Relaxed crystal structures

Ru3Ir (Pm-3m), relaxed in r2SCAN:
{"group": "Pm-3m", "cell": {"a": 3.798}, "sites": [["Ir", "1a", 0, 0, 0], ["Ru", "3c", 0, 0.5, 0.5]]}

RuIr3 (P63/mmc), relaxed in r2SCAN:
{"group": "P6_3/mmc", "cell": {"a": 5.453, "c": 4.363}, "sites": [["Ir", "6h", 0.8329, 0.6658, 0.25], ["Ru", "2c", "1/3", "2/3", 0.25]]}

Ru13Ir14 (Fm-3m), relaxed in r2SCAN:
{"group": "Fm-3m", "cell": {"a": 11.446}, "sites": [["Ru", "4a", 0, 0, 0], ["Ru", "48h", 0, 0.1647, 0.1647], ["Ir", "24e", 0.3289, 0, 0], ["Ir", "32f", 0.3336, 0.3336, 0.3336]]}

RuIr2 (P63/mmc), relaxed in r2SCAN:
{"group": "P6_3/mmc", "cell": {"a": 2.723, "c": 13.067}, "sites": [["Ru", "2c", "1/3", "2/3", 0.25], ["Ir", "4f", "1/3", "2/3", 0.5859]]}

Ru10Ir17 (F-43m), relaxed in r2SCAN:
{"group": "F-43m", "cell": {"a": 11.466}, "sites": [["Ru", "24f", 0.1625, 0, 0], ["Ru", "16e", 0.1667, 0.1667, 0.1667], ["Ir", "16e", 0.835, 0.835, 0.835], ["Ir", "4b", 0.5, 0.5, 0.5], ["Ir", "48h", 0.1676, 0.1676, 0.4983]]}

Ru10Ir17 (F-43m), relaxed in PBEsol:
{"group": "F-43m", "cell": {"a": 11.42}, "sites": [["Ru", "24f", 0.1629, 0, 0], ["Ru", "16e", 0.1667, 0.1667, 0.1667], ["Ir", "16e", 0.835, 0.835, 0.835], ["Ir", "4b", 0.5, 0.5, 0.5], ["Ir", "48h", 0.1676, 0.1676, 0.4983]]}
